Relaxed structures: R-3m Sb(0001) on P63/mmc Ru(0001)

3 cells of Sb(0001) on 7 of Ru(0001), with [1-100] along [5-4-10]; the film is strained by −4.8% and −4.8% in the plane and +6.8% along its normal. The learned potential PET-MAD placed the film on the substrate, for up to three pairs of terminations. DFT then relaxed up to 6 Å on each side of the interface, with the rest of the substrate held and the rest of the film rigid, and the same atoms of each slab alone.

The interface (Ru42Sb24), relaxed in r2SCAN+rVV10:
66
Lattice="-1.3496 7.0126 0 -5.3983 -4.6751 0 0 0 40.32" pbc="T T F"
Ru -5.397 -3.118 6.877
Ru -4.048 -0.78 6.877
Ru -1.349 -0.78 6.877
Ru -5.397 1.557 6.877
Ru -2.698 1.557 6.877
Ru -4.048 3.895 6.877
Ru -1.349 3.895 6.877
Ru -5.398 -1.558 8.929
Ru -2.699 -1.558 8.929
Ru -4.049 0.779 8.929
Ru -1.349 0.78 8.929
Ru -5.398 3.117 8.929
Ru -2.699 3.117 8.929
Ru -1.349 5.455 8.929
Ru -5.399 -3.118 11.08
Ru -4.049 -0.78 11.08
Ru -1.35 -0.78 11.08
Ru -5.399 1.557 11.08
Ru -2.7 1.557 11.08
Ru -4.049 3.895 11.08
Ru -1.35 3.895 11.08
Ru -5.396 -1.56 13.234
Ru -2.703 -1.553 13.233
Ru -4.055 0.776 13.233
Ru -1.353 0.779 13.227
Ru -5.402 3.118 13.227
Ru -2.701 3.117 13.231
Ru -1.351 5.455 13.227
Ru -1.345 -0.777 15.349
Ru -5.405 1.564 15.348
Ru -2.703 1.552 15.337
Ru -4.056 3.901 15.336
Ru -1.345 3.9 15.339
Ru -5.402 -3.121 15.35
Ru -4.051 -0.779 15.38
Ru -2.703 -1.568 17.408
Ru -5.413 -1.548 17.412
Ru -4.038 0.788 17.408
Ru -1.355 0.784 17.406
Ru -5.394 3.123 17.406
Ru -2.701 3.118 17.391
Ru -1.351 5.453 17.407
Sb -4.043 -0.769 19.638
Sb -5.4 -4.657 19.662
Sb -2.692 3.132 19.957
Sb -5.792 -2.327 21.47
Sb -1.821 -1.493 21.467
Sb -4.532 1.532 21.463
Sb -2.251 0.814 23.724
Sb -4.934 3.897 23.723
Sb -0.92 4.682 23.724
Sb -4.052 -0.764 25.376
Sb -0.003 0.015 25.376
Sb -2.703 3.132 25.376
Sb -1.803 -1.544 27.79
Sb -4.502 1.573 27.79
Sb -0.453 2.352 27.79
Sb -3.6 -3.1 29.39
Sb -6.299 0.017 29.39
Sb -2.25 0.796 29.39
Sb -4.053 -0.762 31.885
Sb -0.004 0.017 31.885
Sb -2.704 3.134 31.885
Sb -1.804 -1.541 33.491
Sb -4.503 1.575 33.491
Sb -0.454 2.355 33.491

The strained slab of R-3m Sb(0001) alone (Sb24), relaxed in r2SCAN+rVV10:
24
Lattice="-1.3496 7.0126 0 -5.3983 -4.6751 0 0 0 26.88" pbc="T T F"
Sb -5.397 -4.652 6.523
Sb -4.044 -0.757 6.522
Sb -2.697 3.136 6.522
Sb -5.846 -2.314 8.117
Sb -1.797 -1.538 8.117
Sb -4.499 1.58 8.117
Sb -3.598 -3.095 10.643
Sb -6.297 0.021 10.644
Sb -2.248 0.8 10.643
Sb -5.395 -4.654 12.238
Sb -4.045 -0.759 12.238
Sb -2.695 3.137 12.238
Sb -5.844 -2.317 14.652
Sb -1.796 -1.538 14.652
Sb -4.495 1.579 14.652
Sb -3.593 -3.094 16.252
Sb -6.292 0.023 16.252
Sb -2.243 0.802 16.252
Sb -5.396 -4.653 18.747
Sb -4.046 -0.757 18.747
Sb -2.696 3.139 18.747
Sb -5.845 -2.315 20.353
Sb -1.796 -1.536 20.353
Sb -4.496 1.581 20.353
